Relaxed crystal structures

Ti2TaO6 (P-31m), relaxed in r2SCAN:
{"group": "P-31m", "cell": {"a": 4.976, "c": 4.476}, "sites": [["Ti", "2c", "1/3", "2/3", 0], ["Ta", "1b", 0, 0, 0.5], ["O", "6k", 0.3288, 0, 0.2432]]}

Ti2GeO6 (Ibam), relaxed in r2SCAN:
{"group": "Ibam", "cell": {"a": 5.346, "b": 11.778, "c": 9.852}, "sites": [["Ti", "8j", 0.2305, 0.335, 0], ["Ge", "4a", 0, 0, 0.25], ["O", "8j", 0.0996, 0.7023, 0], ["O", "16k", 0.1903, 0.0852, 0.3502]]}
